Relaxed point defects in GeSi7 (I-42m)

Each is one defect in a periodic cell, named by the atoms that it adds and removes. Nearby atoms may have rearranged, and its site needn't be the most stable one. Unless it was free, the lattice is the bulk crystal's, which may come from another functional.

One interstitial Si atom (Ge6Si43, charge -4), loosely relaxed in r2SCAN:
49
Lattice="2.7345 -8.2034 -5.4685 2.7345 8.2034 -5.4685 8.2034 -2.7345 5.4685" pbc="T T T"
Ge 5.506 -0.048 -10.837
Si 5.462 -2.763 -8.152
Si 8.173 -0.019 -8.156
Si 5.466 2.725 -8.199
Si 4.157 -4.179 -6.815
Si 6.756 -1.333 -6.793
Si 4.104 1.331 -6.827
Ge 8.189 -2.76 -5.489
Ge 2.749 -2.741 -5.497
Si 5.396 5.456 -5.543
Si 5.476 -5.493 -5.401
Si 5.421 -0.003 -5.426
Ge 8.168 2.762 -5.41
Si 9.592 -1.348 -4.115
Si 6.784 1.362 -4.055
Si 4.098 4.131 -4.071
Si 4.151 -6.823 -4.015
Si 6.826 -4.131 -4.047
Si 12.304 -4.143 -4.02
Si 4.09 -1.348 -4.031
Si 8.27 -8.215 -3.04
Si 8.201 -5.52 -2.778
Si 8.224 0.005 -2.786
Si 5.468 -2.753 -2.731
Si 10.923 -2.75 -2.743
Si 2.708 0.019 -2.733
Si 5.438 2.758 -2.741
Si 4.076 -4.08 -1.366
Si 9.532 -4.094 -1.394
Si 1.356 -1.36 -1.402
Si 6.933 -1.42 -1.42
Si 4.051 1.439 -1.367
Si 9.577 1.422 -1.443
Si 6.878 4.132 -1.439
Si 9.628 -9.595 -1.309
Si 6.828 -6.837 -1.334
Ge 5.5 -0.015 -0.106
Si 8.299 2.841 -0.126
Si 8.221 -8.207 -0.012
Si 8.203 -2.759 -0.012
Ge 10.906 0.015 -0.011
Si 7.023 1.516 1.316
Si 9.571 -6.854 1.387
Si 6.848 -4.038 1.404
Si 3.937 -1.428 1.394
Si 9.517 -1.39 1.389
Si 8.217 -5.436 2.672
Si 5.493 -2.667 2.697
Si 8.19 -0.007 2.717

One interstitial Si atom (Ge6Si43, charge +1, atomic moments summing to 0.3 μB), loosely relaxed in r2SCAN:
49
Lattice="2.7345 -8.2034 -5.4685 2.7345 8.2034 -5.4685 8.2034 -2.7345 5.4685" pbc="T T T"
Si 5.47 -2.748 -8.197
Si 8.16 0.013 -8.192
Si 5.449 2.738 -8.216
Si 4.123 1.348 -6.857
Si 4.142 -4.129 -6.833
Si 6.797 -1.35 -6.836
Si 5.463 -5.476 -5.459
Ge 2.745 -2.736 -5.481
Ge 8.2 -2.734 -5.475
Si 5.463 0.008 -5.473
Si 10.938 -0.005 -5.457
Si 5.415 5.451 -5.527
Ge 8.127 2.811 -5.426
Ge 2.802 8.124 -5.388
Si 4.116 -6.788 -4.064
Si 6.808 -4.117 -4.092
Si 12.276 -4.141 -4.054
Si 9.58 -1.356 -4.087
Si 4.121 -1.342 -4.09
Si 6.797 1.351 -4.075
Si 4.109 4.123 -4.094
Si 8.208 0.013 -2.755
Si 8.216 -8.272 -2.703
Si 8.206 -5.445 -2.738
Si 5.464 -2.732 -2.75
Si 10.935 -2.732 -2.74
Si 2.735 0.008 -2.75
Si 5.461 2.753 -2.749
Si 8.203 5.462 -2.738
Si 4.063 -4.065 -1.4
Si 9.56 -4.075 -1.37
Si 1.375 -1.375 -1.42
Si 6.888 -1.407 -1.414
Si 4.058 1.426 -1.403
Si 9.568 1.39 -1.412
Si 6.846 4.093 -1.385
Si 9.658 -9.617 -1.309
Si 6.798 -6.805 -1.324
Ge 5.482 0.007 -0.086
Si 8.248 2.773 -0.061
Si 8.212 -2.73 -0.009
Ge 10.941 0.011 -0.026
Si 4.03 -1.402 1.338
Si 6.908 1.415 1.35
Si 9.555 -6.839 1.371
Si 6.866 -4.059 1.377
Si 9.572 -1.389 1.363
Si 8.195 -5.461 2.696
Si 8.26 -0.021 2.733

One interstitial Si atom (Ge6Si43, charge -1, atomic moments summing to 0.3 μB), loosely relaxed in r2SCAN:
49
Lattice="2.7345 -8.2034 -5.4685 2.7345 8.2034 -5.4685 8.2034 -2.7345 5.4685" pbc="T T T"
Si 5.457 -2.717 -8.192
Si 4.133 -4.127 -6.831
Si 6.821 -1.313 -6.841
Si 4.132 1.377 -6.844
Si 5.483 -5.451 -5.463
Ge 2.745 -2.728 -5.47
Ge 8.201 -2.713 -5.464
Si 5.471 0.024 -5.462
Ge 3.58 7.52 -4.586
Si 6.825 -4.106 -4.076
Si 12.215 -4.119 -4.063
Si 4.123 -1.328 -4.081
Si 9.589 -1.316 -4.084
Si 6.817 1.386 -4.082
Si 4.109 4.157 -4.095
Si 4.225 -6.709 -3.962
Si 2.728 0.038 -2.754
Si 8.215 -5.453 -2.724
Si 2.746 -5.422 -2.707
Si 5.473 -2.717 -2.737
Si 10.932 -2.683 -2.732
Si 8.196 0.029 -2.74
Si 5.45 2.768 -2.749
Si 5.548 -8.146 -2.646
Si 9.464 -9.47 -1.488
Si 1.424 -1.415 -1.46
Si 4.123 -4.07 -1.357
Si 9.565 -4.064 -1.379
Si 6.858 -1.366 -1.381
Si 4.086 1.41 -1.383
Si 9.55 1.419 -1.385
Si 6.834 4.141 -1.417
Si 6.945 -6.833 -1.295
Si 10.05 4.773 -1.002
Si 8.252 -8.206 0.033
Ge 5.508 -5.45 0.009
Si 2.736 -2.736 -0.033
Si 8.202 -2.727 -0.01
Ge 5.458 0.012 0
Ge 10.932 0.028 -0.009
Si 8.175 2.776 -0.044
Si 3.997 -1.339 1.341
Si 9.577 -6.854 1.394
Si 6.843 -4.023 1.414
Si 9.54 -1.36 1.37
Si 6.843 1.411 1.37
Si 5.372 -2.653 2.647
Si 8.191 -5.45 2.707
Si 8.205 0.034 2.715

One interstitial Si atom (Ge6Si43, charge -3, atomic moments summing to 0.2 μB), loosely relaxed in r2SCAN:
49
Lattice="2.7345 -8.2034 -5.4685 2.7345 8.2034 -5.4685 8.2034 -2.7345 5.4685" pbc="T T T"
Ge 5.507 -0.049 -10.853
Si 5.464 -2.758 -8.16
Si 8.16 -0.01 -8.168
Si 5.466 2.725 -8.199
Si 4.166 -4.171 -6.817
Si 6.755 -1.332 -6.8
Si 4.103 1.339 -6.83
Ge 8.187 -2.754 -5.492
Ge 2.751 -2.744 -5.493
Si 5.409 5.447 -5.535
Si 5.47 -5.494 -5.403
Si 5.428 0.003 -5.429
Ge 8.162 2.748 -5.402
Si 6.825 -4.134 -4.06
Si 9.589 -1.35 -4.114
Si 4.095 4.128 -4.073
Si 4.135 -6.819 -4.025
Si 12.305 -4.138 -4.027
Si 4.104 -1.35 -4.042
Si 6.78 1.359 -4.045
Si 8.266 -8.206 -3.028
Si 8.208 -5.504 -2.768
Si 8.22 0.002 -2.775
Si 5.476 -2.756 -2.735
Si 10.921 -2.743 -2.741
Si 2.709 0.011 -2.733
Si 5.432 2.753 -2.736
Si 6.821 -6.827 -1.352
Si 4.091 -4.091 -1.367
Si 9.54 -4.088 -1.382
Si 1.361 -1.369 -1.398
Si 6.922 -1.419 -1.409
Si 4.044 1.434 -1.37
Si 9.574 1.421 -1.443
Si 6.867 4.119 -1.43
Si 9.613 -9.585 -1.326
Ge 5.505 0.001 -0.097
Si 8.289 2.838 -0.117
Si 8.208 -8.199 -0.014
Si 8.207 -2.757 -0.002
Ge 10.904 0.019 -0.012
Si 7.027 1.518 1.332
Si 9.565 -6.853 1.383
Si 6.849 -4.053 1.398
Si 3.957 -1.423 1.387
Si 9.532 -1.39 1.389
Si 8.22 -5.444 2.675
Si 5.484 -2.689 2.697
Si 8.209 -0.007 2.724

One interstitial Si atom (Ge16Si113, charge +2), relaxed in r2SCAN:
129
Lattice="0 -10.9378 -10.937 -10.9378 0 -10.937 10.9378 0 -10.937" pbc="T T T"
Si -1.341 -9.592 -28.726
Ge 2.733 -8.208 -27.342
Si -4.11 -9.593 -25.969
Si 1.347 -9.593 -25.966
Si -1.342 -6.824 -25.97
Si 2.737 -10.935 -24.615
Si 0.004 -8.203 -24.613
Si 5.476 -8.205 -24.597
Si 2.736 -5.464 -24.599
Si -6.843 -9.56 -23.269
Si -1.379 -9.554 -23.269
Si 4.075 -9.55 -23.261
Si -4.046 -6.888 -23.296
Si 1.393 -6.866 -23.262
Si -1.373 -4.092 -23.27
Ge 5.477 -10.925 -21.88
Si -2.723 -8.213 -21.881
Si 2.74 -8.202 -21.872
Ge 0.018 -5.462 -21.881
Si -9.56 -9.563 -20.49
Si -4.063 -9.571 -20.517
Si 1.389 -9.551 -20.505
Si 6.858 -9.545 -20.494
Si -6.893 -6.893 -20.539
Si -1.362 -6.874 -20.519
Si 4.085 -6.855 -20.495
Si 1.396 -4.082 -20.493
Si -4.038 -4.038 -20.539
Si -1.374 -1.376 -20.487
Si 2.735 -10.927 -19.135
Si 8.209 -10.928 -19.145
Si -5.463 -8.255 -19.14
Si 0.013 -8.205 -19.135
Si 5.471 -8.2 -19.141
Si -5.462 -5.47 -19.15
Si -2.676 -5.472 -19.143
Si 2.741 -5.469 -19.14
Si 0.012 -2.732 -19.145
Si -6.828 -9.61 -17.776
Si -1.328 -9.605 -17.803
Si 4.127 -9.586 -17.793
Si -9.61 -6.834 -17.776
Si 1.356 -6.815 -17.792
Si 6.818 -6.814 -17.794
Si -1.325 -4.104 -17.777
Si 4.127 -4.122 -17.793
Si -4.1 -1.329 -17.775
Si 1.35 -1.344 -17.789
Si -4.058 -6.875 -17.724
Si -6.872 -4.058 -17.726
Si 5.469 -10.929 -16.407
Ge 2.739 -8.202 -16.406
Ge 8.206 -8.203 -16.413
Si -5.468 -5.469 -16.354
Si 0.011 -5.473 -16.407
Si 5.471 -5.469 -16.411
Ge -2.723 -2.728 -16.401
Ge 2.738 -2.734 -16.412
Si 0.004 0 -16.407
Ge -2.668 -8.265 -16.328
Si -4.132 -9.609 -15.005
Si 1.353 -9.585 -15.027
Si -6.831 -6.835 -15.008
Si -1.324 -6.8 -15.006
Si 4.127 -6.814 -15.033
Si -9.608 -4.134 -15.005
Si -4.102 -4.104 -15.012
Si 1.347 -4.114 -15.033
Si 6.816 -4.123 -15.034
Si -6.797 -1.326 -15.007
Si -1.338 -1.342 -15.025
Si 4.118 -1.345 -15.033
Si 2.73 -10.934 -13.668
Si 0.006 -8.208 -13.666
Si 5.467 -8.211 -13.687
Si -2.732 -5.471 -13.662
Si 2.73 -5.473 -13.688
Si 8.214 -5.462 -13.688
Si -5.47 -2.734 -13.662
Si 0.002 -2.734 -13.674
Si 5.476 -2.728 -13.686
Si -2.731 -0.001 -13.673
Si 4.052 -4.051 -12.356
Si -1.388 -9.545 -12.316
Si -4.08 -6.854 -12.317
Si 1.382 -6.844 -12.332
Si -6.852 -4.082 -12.316
Si -1.387 -4.073 -12.324
Si -9.543 -1.389 -12.317
Si -4.07 -1.39 -12.325
Si 1.386 -1.38 -12.333
Si 6.849 -1.376 -12.334
Si 2.685 -8.255 -10.986
Ge 5.475 -5.468 -11.035
Si 8.259 -2.68 -10.989
Si -2.734 -8.2 -10.934
Ge -5.466 -5.468 -10.932
Ge -0.009 -5.473 -10.942
Si -8.199 -2.735 -10.935
Si -2.734 -2.736 -10.935
Si 2.726 -2.724 -10.946
Ge -5.472 -0.012 -10.943
Ge 0.002 0 -10.942
Si -1.39 -6.853 -9.558
Si -4.08 -4.081 -9.558
Si 1.372 -4.066 -9.58
Si -6.852 -1.391 -9.557
Si -1.384 -1.386 -9.567
Si 4.066 -1.366 -9.582
Si -0.006 -8.205 -8.211
Si -2.735 -5.467 -8.204
Si 2.683 -5.465 -8.2
Si -5.466 -2.736 -8.204
Si -0.006 -2.732 -8.199
Si 5.468 -2.677 -8.204
Si -8.202 -0.006 -8.209
Si -2.73 -0.008 -8.198
Si -1.35 -4.121 -6.856
Si -4.12 -1.352 -6.855
Si 1.336 -1.333 -6.867
Si -0.007 -5.461 -5.469
Ge -2.733 -2.734 -5.468
Si -5.46 -0.008 -5.468
Si 0.004 0 -5.458
Ge 2.676 -2.671 -5.392
Si -1.348 -1.349 -4.09
Si 0 -2.724 -2.729
Si -2.723 -0.001 -2.728
Ge 0.001 0 -0.007
